Relaxed structures from a DFT study of these cases:
- (ethylcyclopentadienyl)(pyrrolyl)ruthenium adsorbed on amorphous TiO2 with 4.1 OH per nm²
- the reaction Ru(EtCp)(NC4H4) → RuC11H13N(H)* (in which the surface's O-H bond parts, with what it took from the surface in brackets; Ru(EtCp)(NC4H4) = (ethylcyclopentadienyl)(pyrrolyl)ruthenium) on amorphous TiO2 with 4.1 OH per nm²
- the reaction O-H* + Ru(EtCp)(NC4H4) → O-Ru(EtCp)* + pyrrole (Ru(EtCp)(NC4H4) = (ethylcyclopentadienyl)(pyrrolyl)ruthenium) on amorphous TiO2 with 4.1 OH per nm²
- the reaction O-H* + Ru(EtCp)(NC4H4) → O-Ru(NC4H4)* + EtCpH (Ru(EtCp)(NC4H4) = (ethylcyclopentadienyl)(pyrrolyl)ruthenium) on amorphous TiO2 with 4.1 OH per nm²

They can include metastable forms and reference structures, such as a clean host or a free molecule. Learned potentials proposed many of the starting structures, and made any amorphous part.

A slab (C7H14O75RuTi36), relaxed in r2SCAN+rVV10 with the first 47 atoms held:
133
Lattice="13 0 0 -6.5 11.2583 0 0 0 32.5" pbc="T T F"
O 7.145 3.862 6
O -3.152 5.491 6.403
O 4.19 3.112 6.476
O 3.922 0.177 6.751
Ti 8.773 4.061 6.781
O -2.293 8.465 6.923
O 9.6 2.466 7.042
Ti 5.65 3.967 7.07
Ti -2.344 6.75 7.476
Ti 3.905 1.723 7.724
O 5.365 5.664 7.66
Ti -2.189 10.043 7.885
O -0.652 6.258 7.987
Ti 9.406 1.253 8.396
O 8.118 4.448 8.43
O 4.618 8.38 8.356
O 4.009 11.092 8.418
O 5.609 2.754 8.466
O 7.615 0.843 8.588
O 2.293 1.978 8.579
O -0.467 9.516 8.633
O -3.709 9.711 8.83
Ti 5.281 6.845 9.042
O 4.681 0.531 9.054
O -3.212 6.684 9.059
O 7.301 7.459 9.077
O 1.489 4.777 9.332
O 6.505 10.214 9.358
Ti 4.756 9.804 9.48
Ti 6.247 1.338 9.596
Ti 8.244 5.801 9.605
Ti 0.102 5.889 9.558
Ti -5.104 9.102 9.731
O 9.808 2.031 9.946
O 3.756 6.204 9.909
Ti 1.299 1.832 10.098
Ti 0.307 9.35 10.187
O 2.165 9.78 10.227
O -0.526 1.768 10.281
O 6.402 5.481 10.282
O 0.693 7.411 10.531
Ti 2.87 4.807 10.566
O -1.097 5.112 10.661
O 4.293 3.589 10.766
O 5.373 8.192 10.752
O -0.17 11.157 10.923
O 1.778 0.325 10.963
O 6.789 2.58 11.073
Ti 10.988 1.422 11.194
O 8.905 5.042 11.154
O 1.799 3.083 11.329
O -1.356 8.969 11.34
O 4.398 10.726 11.264
Ti 5.803 4.261 11.446
O -4.425 8.736 11.434
Ti -2.449 4.948 11.835
Ti 2.678 10.105 11.952
O 10.706 3.062 12.143
O 1.995 5.466 12.114
O 8.802 0.719 12.163
Ti 1.518 7.27 12.324
Ti -2.871 8.577 12.299
O 4.703 5.615 12.376
Ti 5.071 7.53 12.366
O 3.147 8.153 12.387
O 0.953 9.386 12.422
O -2.458 6.768 12.532
Ti 2.198 0.13 12.733
Ti 7.485 1.834 12.66
Ti -0.72 10.41 12.671
O -2.681 10.549 12.779
O 6.813 7.025 12.991
O 11.918 1.198 13.084
Ti 1.875 3.472 13.198
O 6.313 3.906 13.328
O 5.496 9.03 13.446
O 6.282 0.762 13.462
O 2.264 1.704 13.534
O -5.543 10.397 13.632
O -2.24 4.753 13.798
O 0.608 7 13.824
Ti -1.453 3.018 13.88
Ti 5.461 10.843 13.924
O 0.27 3.597 13.963
O -3.744 8.216 14.05
Ti 7.343 8.405 13.983
O 8.383 2.611 14.127
O 3.531 10.529 14.054
Ti 4.769 4.989 14.201
O -0.975 9.303 14.186
O 3.238 4.09 14.256
Ti -2.965 6.434 14.402
O 4.407 6.744 14.682
O 8.449 5.632 14.899
H 7.147 0.365 15.018
Ti 7.456 4.161 15.017
Ti -0.077 8.099 15.143
O 10.803 2.439 15.397
O -1.626 6.861 15.503
O 1.495 8.969 15.536
O 7.9 0.381 15.637
O 5.863 4.672 15.696
O 6.778 8.184 15.691
Ti 2.821 10.138 15.692
O 5.816 11.166 15.679
Ti 9.074 1.931 15.802
Ti 5.071 7.612 16.147
H 6.262 10.44 16.141
O 8.198 3.275 16.534
O 4.078 9.06 16.501
O 9.87 0.438 16.881
H 10.842 0.454 16.896
H 8.001 6.508 17.065
O -0.378 8.069 17.118
H 5.396 5.664 17.456
Ru -2.22 7.214 17.456
O 5.109 6.576 17.622
H 0.126 8.621 17.718
C 8.722 6.744 17.828
H -4.385 8.977 17.912
C -3.948 8.061 18.282
H 9.598 4.763 18.352
C 9.572 5.831 18.508
C -2.937 7.97 19.303
C -2.606 6.584 19.424
H -2.244 9.966 19.359
H -0.286 8.433 19.985
C -2.347 9.122 20.049
H -1.842 6.169 20.064
C -1.009 8.814 20.71
H -3.063 9.448 20.814
H -0.589 9.708 21.171
H -1.117 8.058 21.488

A slab (C7H14O75RuTi36), relaxed in r2SCAN+rVV10 with the first 47 atoms held:
133
Lattice="13 0 0 -6.5 11.2583 0 0 0 32.5" pbc="T T F"
O 7.145 3.862 6
O -3.152 5.491 6.403
O 4.19 3.112 6.476
O 3.922 0.177 6.751
Ti 8.773 4.061 6.781
O -2.293 8.465 6.923
O 9.6 2.466 7.042
Ti 5.65 3.967 7.07
Ti -2.344 6.75 7.476
Ti 3.905 1.723 7.724
O 5.365 5.664 7.66
Ti -2.189 10.043 7.885
O -0.652 6.258 7.987
Ti 9.406 1.253 8.396
O 8.118 4.448 8.43
O 4.618 8.38 8.356
O 4.009 11.092 8.418
O 5.609 2.754 8.466
O 7.615 0.843 8.588
O 2.293 1.978 8.579
O -0.467 9.516 8.633
O -3.709 9.711 8.83
Ti 5.281 6.845 9.042
O 4.681 0.531 9.054
O -3.212 6.684 9.059
O 7.301 7.459 9.077
O 1.489 4.777 9.332
O 6.505 10.214 9.358
Ti 4.756 9.804 9.48
Ti 6.247 1.338 9.596
Ti 8.244 5.801 9.605
Ti 0.102 5.889 9.558
Ti -5.104 9.102 9.731
O 9.808 2.031 9.946
O 3.756 6.204 9.909
Ti 1.299 1.832 10.098
Ti 0.307 9.35 10.187
O 2.165 9.78 10.227
O -0.526 1.768 10.281
O 6.402 5.481 10.282
O 0.693 7.411 10.531
Ti 2.87 4.807 10.566
O -1.097 5.112 10.661
O 4.293 3.589 10.766
O 5.373 8.192 10.752
O -0.17 11.157 10.923
O 1.778 0.325 10.963
O 6.787 2.581 11.081
Ti 10.988 1.425 11.194
O 8.903 5.041 11.154
O 1.799 3.082 11.331
O -1.354 8.969 11.35
O 4.398 10.729 11.264
Ti 5.803 4.262 11.447
O -4.434 8.741 11.436
Ti -2.452 4.951 11.834
Ti 2.674 10.117 11.95
O 10.706 3.066 12.142
O 1.994 5.469 12.108
O 8.804 0.726 12.169
Ti 1.532 7.273 12.304
Ti -2.877 8.581 12.296
O 4.693 5.613 12.373
Ti 5.068 7.525 12.361
O 3.151 8.152 12.374
O 0.961 9.376 12.423
O -2.465 6.771 12.526
Ti 2.196 0.126 12.735
Ti 7.482 1.838 12.669
Ti -0.716 10.388 12.702
O -2.685 10.542 12.792
O 6.808 7.012 12.99
O 11.911 1.202 13.086
Ti 1.87 3.464 13.199
O 6.314 3.923 13.333
O 5.495 9.03 13.428
O 6.285 0.759 13.468
O 2.254 1.699 13.541
O -5.551 10.398 13.631
O -2.256 4.757 13.8
O 0.628 6.976 13.818
Ti -1.46 3.023 13.881
Ti 5.46 10.844 13.919
O 0.263 3.603 13.959
O -3.758 8.218 14.041
Ti 7.33 8.401 13.969
O 8.377 2.633 14.134
O 3.532 10.527 14.051
Ti 4.762 4.988 14.199
O -0.954 9.298 14.203
O 3.235 4.083 14.252
Ti -2.98 6.443 14.396
O 4.39 6.744 14.676
H 7.148 0.381 15.018
Ti 7.454 4.186 15.034
O 8.452 5.665 14.971
Ti -0.027 8.044 15.133
O 10.798 2.453 15.401
O -1.659 6.919 15.487
O 1.48 9.01 15.536
O 7.905 0.402 15.632
O 5.852 4.68 15.699
O 6.75 8.181 15.672
Ti 2.822 10.159 15.694
O 5.807 11.176 15.674
Ti 9.068 1.951 15.809
Ti 5.05 7.609 16.145
H 6.29 10.484 16.147
H -2.863 9.945 16.265
O 8.183 3.288 16.544
O 4.057 9.057 16.505
H -4.588 9.801 16.557
H 2.722 0.087 16.847
O 9.871 0.454 16.881
H 10.843 0.474 16.896
C -3.672 10.262 16.928
O -0.03 7.572 17.077
H 8.185 7.504 17.161
H 5.411 5.676 17.461
Ru -1.992 7.119 17.51
O 5.102 6.581 17.624
H 0.585 7.998 17.677
C -4.065 7.342 17.92
H 9.023 5.115 18.052
C 9.381 6.077 18.39
C -3.402 9.846 18.371
C -3.288 8.369 18.573
H -2.485 10.32 18.733
H -4.211 10.213 19.016
C -2.581 6.307 19.365
C -2.402 7.712 19.5
H -2.025 5.542 19.886
H -1.687 8.208 20.14

A slab (H6O75Ti36), relaxed in r2SCAN+rVV10 with the first 47 atoms held:
117
Lattice="13 0 0 -6.5 11.2583 0 0 0 32.5" pbc="T T F"
O 7.145 3.862 6
O -3.152 5.491 6.403
O 4.19 3.112 6.476
O 3.922 0.177 6.751
Ti 8.773 4.061 6.781
O -2.293 8.465 6.923
O 9.6 2.466 7.042
Ti 5.65 3.967 7.07
Ti -2.344 6.75 7.476
Ti 3.905 1.723 7.724
O 5.365 5.664 7.66
Ti -2.189 10.043 7.885
O -0.652 6.258 7.987
Ti 9.406 1.253 8.396
O 8.118 4.448 8.43
O 4.618 8.38 8.356
O 4.009 11.092 8.418
O 5.609 2.754 8.466
O 7.615 0.843 8.588
O 2.293 1.978 8.579
O -0.467 9.516 8.633
O -3.709 9.711 8.83
Ti 5.281 6.845 9.042
O 4.681 0.531 9.054
O -3.212 6.684 9.059
O 7.301 7.459 9.077
O 1.489 4.777 9.332
O 6.505 10.214 9.358
Ti 4.756 9.804 9.48
Ti 6.247 1.338 9.596
Ti 8.244 5.801 9.605
Ti 0.101 5.889 9.558
Ti -5.105 9.102 9.731
O 9.809 2.031 9.945
O 3.756 6.204 9.909
Ti 1.299 1.832 10.098
Ti 0.307 9.35 10.187
O 2.165 9.78 10.227
O -0.526 1.768 10.281
O 6.402 5.481 10.282
O 0.693 7.411 10.531
Ti 2.87 4.807 10.566
O -1.097 5.112 10.661
O 4.293 3.589 10.766
O 5.373 8.192 10.752
O -0.17 11.157 10.923
O 1.778 0.325 10.963
O 6.813 2.596 11.026
Ti 10.99 1.471 11.212
O 8.916 5.074 11.164
O 1.809 3.069 11.347
O -1.366 8.989 11.338
Ti 5.817 4.243 11.434
O -4.421 8.68 11.407
O 4.49 10.715 11.456
Ti -2.442 4.977 11.853
Ti 2.564 10.161 11.989
O 8.762 0.753 12.118
O 10.69 3.084 12.143
O 1.949 5.503 12.107
Ti 1.514 7.282 12.31
Ti 5.05 7.427 12.335
O 3.118 8.108 12.341
Ti -2.881 8.55 12.297
O 4.674 5.543 12.365
O 0.938 9.372 12.445
O -2.384 6.773 12.557
Ti 2.107 0.071 12.734
Ti 7.452 1.921 12.674
Ti -0.802 10.449 12.654
O -2.754 10.529 12.765
O 6.811 6.95 12.937
O 11.968 1.249 13.047
Ti 1.87 3.374 13.228
O 6.365 3.859 13.283
O 6.17 0.863 13.36
O 5.401 8.857 13.5
O -5.706 10.3 13.452
Ti 5.242 10.711 13.457
O 2.121 1.613 13.606
O -2.199 4.757 13.815
Ti -1.452 3.012 13.885
O 0.558 7.022 13.915
O 3.444 10.469 13.941
O 0.27 3.668 13.979
O -3.76 8.188 14.03
Ti 7.314 8.328 13.955
O 8.432 2.633 14.102
H 0.313 6.1 14.097
O 3.27 3.973 14.218
Ti 4.806 4.894 14.204
O -0.967 9.415 14.158
Ti -2.888 6.453 14.464
H 7.053 0.401 14.722
O 4.373 6.625 14.654
Ti 7.563 4.121 15.092
O 8.591 5.594 15.056
O 7.806 0.308 15.335
O 10.833 2.294 15.355
O 5.661 11.167 15.439
Ti -0.368 8.391 15.513
O -1.589 6.917 15.551
O 6.796 7.994 15.631
H 11.738 0.764 15.691
O 5.913 4.625 15.665
Ti 2.7 10.09 15.7
Ti 9.055 1.746 15.807
O 1.407 8.832 15.804
H 5.281 10.482 16.041
Ti 5.066 7.55 16.083
O 4.171 9.098 16.287
O 8.173 3.123 16.539
O 9.666 0.285 16.758
O -1.03 9.197 16.982
H -0.573 9.841 17.528
H 5.322 5.701 17.61
O 4.972 6.602 17.604

A slab (C4H9NO75RuTi36), relaxed in r2SCAN+rVV10 with the first 47 atoms held:
126
Lattice="13 0 0 -6.5 11.2583 0 0 0 32.5" pbc="T T F"
O 7.145 3.862 6
O -3.152 5.491 6.403
O 4.19 3.112 6.476
O 3.922 0.177 6.751
Ti 8.773 4.061 6.781
O -2.293 8.465 6.923
O 9.6 2.466 7.042
Ti 5.65 3.967 7.07
Ti -2.344 6.75 7.476
Ti 3.905 1.723 7.724
O 5.365 5.664 7.66
Ti -2.189 10.043 7.885
O -0.652 6.258 7.987
Ti 9.406 1.253 8.396
O 8.118 4.448 8.43
O 4.618 8.38 8.356
O 4.009 11.092 8.418
O 5.609 2.754 8.466
O 7.615 0.843 8.588
O 2.293 1.978 8.579
O -0.467 9.516 8.633
O -3.709 9.711 8.83
Ti 5.281 6.845 9.042
O 4.681 0.531 9.054
O -3.212 6.684 9.059
O 7.301 7.459 9.077
O 1.489 4.777 9.332
O 6.505 10.214 9.358
Ti 4.756 9.804 9.48
Ti 6.247 1.338 9.596
Ti 8.244 5.801 9.605
Ti 0.101 5.889 9.558
Ti -5.105 9.102 9.731
O 9.809 2.031 9.945
O 3.756 6.204 9.909
Ti 1.299 1.832 10.098
Ti 0.307 9.35 10.187
O 2.165 9.78 10.227
O -0.526 1.768 10.281
O 6.402 5.481 10.282
O 0.693 7.411 10.531
Ti 2.87 4.807 10.566
O -1.097 5.112 10.661
O 4.293 3.589 10.766
O 5.373 8.192 10.752
O -0.17 11.157 10.923
O 1.778 0.325 10.963
O 6.811 2.603 11.052
Ti 10.986 1.41 11.192
O 8.913 5.049 11.158
O 1.804 3.082 11.345
O 4.389 10.725 11.254
Ti 5.807 4.256 11.435
O -4.465 8.732 11.446
O -1.346 8.972 11.351
Ti -2.438 4.94 11.838
Ti 2.662 10.136 11.963
O 1.954 5.521 12.108
O 8.791 0.73 12.165
O 10.718 3.043 12.152
O 4.672 5.6 12.322
Ti 1.527 7.312 12.299
O 3.142 8.147 12.34
Ti -2.885 8.55 12.266
Ti 5.079 7.518 12.368
O 0.954 9.363 12.439
O -2.4 6.762 12.509
Ti 2.162 0.072 12.743
Ti 7.481 1.878 12.654
Ti -0.749 10.418 12.679
O -2.714 10.505 12.764
O 6.818 6.974 12.963
O 11.93 1.142 13.116
Ti 1.893 3.382 13.22
O 6.287 3.914 13.342
O 6.193 0.848 13.369
O 5.527 8.993 13.448
O 2.26 1.638 13.565
O -5.559 10.382 13.702
O -2.114 4.768 13.783
Ti -1.455 2.995 13.88
O 0.541 7.015 13.887
O 0.291 3.572 13.993
H 0.269 6.096 14.033
O -3.699 8.193 14.018
Ti 7.376 8.359 13.956
O 3.527 10.484 14.013
Ti 5.408 10.794 13.977
O 8.4 2.703 14.069
Ti 4.757 4.996 14.13
O 3.251 4.039 14.242
O -0.911 9.483 14.257
Ti -2.829 6.46 14.421
O 4.305 6.738 14.538
H 7.07 0.361 14.725
Ti 7.488 4.24 15.032
O 8.647 5.577 14.998
O 7.844 0.323 15.321
O 10.768 2.386 15.368
O -1.557 6.917 15.523
Ti -0.27 8.356 15.503
O 5.932 5.073 15.616
O 6.888 7.958 15.627
O 1.535 8.774 15.66
Ti 2.712 10.107 15.679
Ti 8.983 1.853 15.754
O 5.618 11.191 15.807
H 11.934 0.886 15.93
Ti 5.225 7.299 16.04
O 4.28 8.885 16.204
O 8.03 3.186 16.478
O 9.635 0.46 16.861
O -0.692 9.019 17.116
Ru 4.35 10.35 17.455
O 5.103 6.679 17.744
H -0.052 9.213 17.821
H 5.372 5.781 17.961
H 1.43 11.082 18.491
N 3.115 9.807 18.874
C 1.799 10.217 19.019
H 4.264 8.225 19.74
C 3.32 8.75 19.73
C 1.195 9.439 19.981
C 2.163 8.497 20.427
H 0.19 9.562 20.358
H 2.029 7.735 21.178

A slab (C4H9NO75RuTi36), relaxed in r2SCAN+rVV10 with the first 47 atoms held:
126
Lattice="13 0 0 -6.5 11.2583 0 0 0 32.5" pbc="T T F"
O 7.145 3.862 6
O -3.152 5.491 6.403
O 4.19 3.112 6.476
O 3.922 0.177 6.751
Ti 8.773 4.061 6.781
O -2.293 8.465 6.923
O 9.6 2.466 7.042
Ti 5.65 3.967 7.07
Ti -2.344 6.75 7.476
Ti 3.905 1.723 7.724
O 5.365 5.664 7.66
Ti -2.189 10.043 7.885
O -0.652 6.258 7.987
Ti 9.406 1.253 8.396
O 8.118 4.448 8.43
O 4.618 8.38 8.356
O 4.009 11.092 8.418
O 5.609 2.754 8.466
O 7.615 0.843 8.588
O 2.293 1.978 8.579
O -0.467 9.516 8.633
O -3.709 9.711 8.83
Ti 5.281 6.845 9.042
O 4.681 0.531 9.054
O -3.212 6.684 9.059
O 7.301 7.459 9.077
O 1.489 4.777 9.332
O 6.505 10.214 9.358
Ti 4.756 9.804 9.48
Ti 6.247 1.338 9.596
Ti 8.244 5.801 9.605
Ti 0.101 5.889 9.558
Ti -5.105 9.102 9.731
O 9.809 2.031 9.945
O 3.756 6.204 9.909
Ti 1.299 1.832 10.098
Ti 0.307 9.35 10.187
O 2.165 9.78 10.227
O -0.526 1.768 10.281
O 6.402 5.481 10.282
O 0.693 7.411 10.531
Ti 2.87 4.807 10.566
O -1.097 5.112 10.661
O 4.293 3.589 10.766
O 5.373 8.192 10.752
O -0.17 11.157 10.923
O 1.778 0.325 10.963
O 6.813 2.601 11.051
Ti 10.985 1.41 11.192
O 8.913 5.049 11.159
O 1.804 3.083 11.344
O 4.39 10.725 11.256
Ti 5.809 4.254 11.433
O -4.464 8.736 11.446
O -1.346 8.973 11.351
Ti -2.439 4.942 11.838
Ti 2.662 10.136 11.961
O 1.954 5.521 12.108
O 8.794 0.729 12.167
O 10.719 3.045 12.151
O 4.674 5.599 12.32
Ti 1.528 7.313 12.3
O 3.142 8.148 12.341
Ti -2.884 8.553 12.268
Ti 5.081 7.516 12.369
O 0.954 9.363 12.44
O -2.401 6.764 12.509
Ti 2.161 0.071 12.743
Ti 7.484 1.881 12.656
Ti -0.747 10.419 12.679
O -2.713 10.508 12.764
O 6.82 6.976 12.963
O 11.93 1.142 13.114
Ti 1.893 3.383 13.219
O 6.291 3.912 13.337
O 6.201 0.846 13.373
O 5.526 8.994 13.448
O 2.258 1.638 13.563
O -5.56 10.384 13.708
O -2.116 4.769 13.783
Ti -1.454 2.999 13.878
O 0.546 7.016 13.891
O 0.291 3.575 13.99
H 0.274 6.097 14.037
O -3.7 8.196 14.02
Ti 7.374 8.358 13.961
O 3.529 10.485 14.024
Ti 5.411 10.795 13.973
O 8.402 2.704 14.071
Ti 4.76 4.991 14.128
O 3.251 4.038 14.24
O -0.915 9.48 14.255
Ti -2.83 6.463 14.42
O 4.316 6.732 14.536
H 7.081 0.364 14.73
Ti 7.492 4.24 15.03
O 8.646 5.583 14.997
O 7.849 0.327 15.334
O 10.776 2.386 15.368
O -1.555 6.917 15.521
Ti -0.269 8.356 15.5
O 5.931 5.057 15.615
O 6.882 7.955 15.631
O 1.534 8.786 15.659
Ti 2.715 10.116 15.686
Ti 8.989 1.86 15.768
O 5.61 11.211 15.806
H 11.893 0.904 15.903
Ti 5.224 7.286 16.052
O 4.263 8.851 16.222
O 8.034 3.198 16.482
O 9.631 0.493 16.885
O -0.694 9.015 17.116
Ru 4.369 10.361 17.447
O 5.106 6.63 17.743
H -0.048 9.208 17.815
H 5.379 5.726 17.93
H 1.452 11.065 18.505
N 3.138 9.782 18.85
C 1.822 10.187 19.009
H 4.294 8.182 19.675
C 3.351 8.707 19.683
C 1.224 9.387 19.955
H 0.22 9.497 20.336
C 2.197 8.435 20.376
H 2.064 7.653 21.106

A slab (C4H9NO75RuTi36), relaxed in r2SCAN+rVV10 with the first 47 atoms held:
126
Lattice="13 0 0 -6.5 11.2583 0 0 0 32.5" pbc="T T F"
O 7.145 3.862 6
O -3.152 5.491 6.403
O 4.19 3.112 6.476
O 3.922 0.177 6.751
Ti 8.773 4.061 6.781
O -2.293 8.465 6.923
O 9.6 2.466 7.042
Ti 5.65 3.967 7.069
Ti -2.344 6.75 7.476
Ti 3.905 1.723 7.724
O 5.365 5.664 7.66
Ti -2.189 10.043 7.885
O -0.652 6.258 7.987
Ti 9.406 1.253 8.396
O 8.118 4.448 8.43
O 4.618 8.38 8.356
O 4.009 11.092 8.418
O 5.609 2.754 8.466
O 7.615 0.843 8.588
O 2.293 1.978 8.579
O -0.467 9.516 8.633
O -3.709 9.711 8.83
Ti 5.281 6.845 9.042
O 4.681 0.531 9.054
O -3.212 6.684 9.059
O 7.301 7.459 9.077
O 1.489 4.777 9.332
O 6.505 10.214 9.358
Ti 4.756 9.804 9.48
Ti 6.247 1.338 9.596
Ti 8.244 5.801 9.605
Ti 0.102 5.889 9.558
Ti -5.104 9.102 9.731
O 9.808 2.031 9.945
O 3.756 6.204 9.909
Ti 1.299 1.832 10.098
Ti 0.307 9.35 10.187
O 2.165 9.78 10.227
O -0.526 1.768 10.281
O 6.402 5.481 10.282
O 0.693 7.411 10.531
Ti 2.87 4.807 10.566
O -1.097 5.112 10.661
O 4.293 3.589 10.766
O 5.373 8.192 10.752
O -0.17 11.157 10.923
O 1.778 0.325 10.963
O 6.813 2.598 11.053
Ti 10.985 1.413 11.194
O 8.913 5.056 11.161
O 1.806 3.081 11.345
O -1.353 8.977 11.344
O 4.392 10.724 11.265
Ti 5.81 4.251 11.433
O -4.457 8.733 11.444
Ti -2.439 4.946 11.839
Ti 2.655 10.142 11.966
O 10.714 3.051 12.148
O 1.948 5.523 12.107
O 8.789 0.736 12.166
O 4.671 5.588 12.321
Ti 1.527 7.313 12.301
O 3.139 8.142 12.335
Ti -2.881 8.555 12.274
Ti 5.078 7.505 12.364
O 0.952 9.364 12.436
O -2.392 6.767 12.517
Ti 2.15 0.066 12.743
Ti 7.484 1.891 12.666
Ti -0.752 10.429 12.666
O -2.716 10.513 12.768
O 6.818 6.967 12.963
O 11.913 1.15 13.106
Ti 1.885 3.376 13.22
O 6.296 3.904 13.335
O 6.202 0.846 13.376
O 5.515 8.975 13.45
O 2.237 1.63 13.57
O -5.576 10.373 13.691
O -2.128 4.767 13.789
Ti -1.465 2.997 13.879
O 0.565 7.033 13.916
Ti 5.376 10.783 13.938
O 0.278 3.575 13.988
O -3.704 8.194 14.027
Ti 7.365 8.351 13.963
O 3.506 10.466 14.013
O 8.407 2.708 14.082
Ti 4.756 4.983 14.13
H 0.316 6.11 14.077
O 3.246 4.027 14.238
O -0.916 9.453 14.222
Ti -2.831 6.462 14.425
O 4.306 6.718 14.536
H 7.094 0.377 14.725
Ti 7.495 4.241 15.035
O 8.647 5.591 15.008
O 7.864 0.341 15.327
O 10.772 2.379 15.378
O -1.562 6.916 15.54
Ti -0.282 8.37 15.5
O 5.929 5.047 15.614
O 6.88 7.948 15.634
Ti 2.728 10.12 15.722
H 11.84 0.917 15.844
Ti 8.985 1.859 15.79
O 1.474 8.836 15.804
O 5.573 11.225 15.756
Ti 5.211 7.285 16.054
O 4.253 8.845 16.19
O 8.034 3.206 16.491
O 9.63 0.464 16.895
O -0.894 9.049 17.07
H -1.778 8.847 17.39
Ru 4.427 10.354 17.438
O 5.052 6.635 17.737
H 5.309 5.737 17.966
H 1.532 9.222 18.577
N 3.568 9.696 19.016
C 2.312 9.255 19.322
C 4.353 9.621 20.17
H 5.393 9.915 20.154
C 2.284 8.901 20.654
H 1.427 8.52 21.187
C 3.586 9.134 21.191
H 3.909 8.963 22.205

A slab (C11H19NO75RuTi36), relaxed in r2SCAN+rVV10 with the first 47 atoms held:
143
Lattice="13 0 0 -6.5 11.2583 0 0 0 32.5" pbc="T T F"
O 7.145 3.862 6
O -3.152 5.491 6.403
O 4.19 3.112 6.476
O 3.922 0.177 6.751
Ti 8.773 4.061 6.781
O -2.293 8.465 6.923
O 9.6 2.466 7.042
Ti 5.65 3.967 7.07
Ti -2.344 6.75 7.476
Ti 3.905 1.723 7.724
O 5.365 5.664 7.66
Ti -2.189 10.043 7.885
O -0.652 6.258 7.987
Ti 9.406 1.253 8.396
O 8.118 4.448 8.43
O 4.618 8.38 8.356
O 4.009 11.092 8.418
O 5.609 2.754 8.466
O 7.615 0.843 8.588
O 2.293 1.978 8.579
O -0.467 9.516 8.633
O -3.709 9.711 8.83
Ti 5.281 6.845 9.042
O 4.681 0.531 9.054
O -3.212 6.684 9.059
O 7.301 7.459 9.077
O 1.489 4.777 9.332
O 6.505 10.214 9.358
Ti 4.756 9.804 9.48
Ti 6.247 1.338 9.596
Ti 8.244 5.801 9.605
Ti 0.101 5.889 9.558
Ti -5.105 9.102 9.731
O 9.809 2.031 9.945
O 3.756 6.204 9.909
Ti 1.299 1.832 10.098
Ti 0.307 9.35 10.187
O 2.165 9.78 10.227
O -0.526 1.768 10.281
O 6.402 5.481 10.282
O 0.693 7.411 10.531
Ti 2.87 4.807 10.566
O -1.097 5.112 10.661
O 4.293 3.589 10.766
O 5.373 8.192 10.752
O -0.17 11.157 10.923
O 1.778 0.325 10.963
O 6.777 2.569 11.081
O 8.901 5.028 11.149
Ti 10.987 1.424 11.199
O 1.808 3.081 11.342
O -1.374 8.973 11.285
O 4.397 10.721 11.276
Ti 5.807 4.257 11.441
O -4.413 8.759 11.43
Ti -2.455 4.949 11.834
Ti 2.675 10.113 11.951
O 1.964 5.518 12.107
O 8.793 0.709 12.152
O 10.701 3.061 12.151
Ti 1.504 7.299 12.286
Ti -2.85 8.573 12.304
O 4.689 5.592 12.361
Ti 5.073 7.506 12.36
O 3.132 8.123 12.362
O 0.96 9.326 12.43
O -2.479 6.76 12.514
Ti 2.161 0.088 12.73
Ti 7.45 1.791 12.662
Ti -0.739 10.337 12.692
O -2.704 10.569 12.764
O 6.804 7.012 12.966
O 11.893 1.191 13.093
Ti 1.871 3.391 13.21
O 6.318 3.9 13.327
O 6.29 0.695 13.499
O 5.447 9.002 13.457
O 2.18 1.648 13.591
O -5.599 10.373 13.612
O -2.236 4.761 13.804
O 0.437 6.9 13.821
Ti -1.464 3.021 13.887
O 0.256 3.673 13.934
Ti 5.388 10.82 13.928
O -3.795 8.208 14.02
Ti 7.32 8.403 13.968
O -1.065 9.121 14.002
O 8.347 2.564 14.13
H 0.417 5.955 14.052
O 3.465 10.506 14.063
O 3.26 4.035 14.204
Ti 4.785 4.948 14.184
Ti -3.03 6.436 14.394
O 4.431 6.701 14.663
H 7.153 0.362 14.939
O 8.433 5.609 14.961
Ti 7.449 4.123 15.05
O 10.772 2.414 15.381
Ti -0.383 8.067 15.427
O 7.841 0.326 15.638
O -1.886 6.958 15.609
O 1.444 8.835 15.56
O 5.844 4.62 15.703
O 6.797 8.153 15.679
Ti 2.737 10.052 15.716
O 5.798 11.17 15.667
Ti 9.053 1.867 15.795
H 2.429 6.502 15.858
Ti 5.108 7.57 16.13
H 6.292 10.475 16.126
O 4.112 9.024 16.405
O 8.169 3.196 16.541
C 1.692 5.99 16.453
H -0.694 10.314 16.519
O -0.858 9.39 16.735
H 10.831 0.392 16.812
H 2.419 3.956 16.764
N 0.516 6.659 16.812
O 9.856 0.38 16.861
C 1.66 4.707 16.918
C -0.244 5.737 17.532
H 5.392 5.675 17.547
C 0.419 4.547 17.612
O 5.095 6.591 17.652
Ru 0.901 8.616 17.698
H -1.219 6.011 17.897
H 0.059 3.649 18.091
H 3.444 9.773 18.578
H -2.158 8.193 18.744
C 2.514 9.374 18.946
H 1.21 11.191 19.04
H 2.972 7.195 19.136
C 2.268 8.005 19.249
C 1.324 10.127 19.182
H -1.378 10.465 19.431
C 0.308 9.213 19.648
C 0.901 7.912 19.69
C -2.114 8.473 19.797
H 0.391 6.995 19.942
C -1.093 9.583 20.011
H -3.107 8.805 20.1
H -1.871 7.585 20.383
H -1.095 9.896 21.063
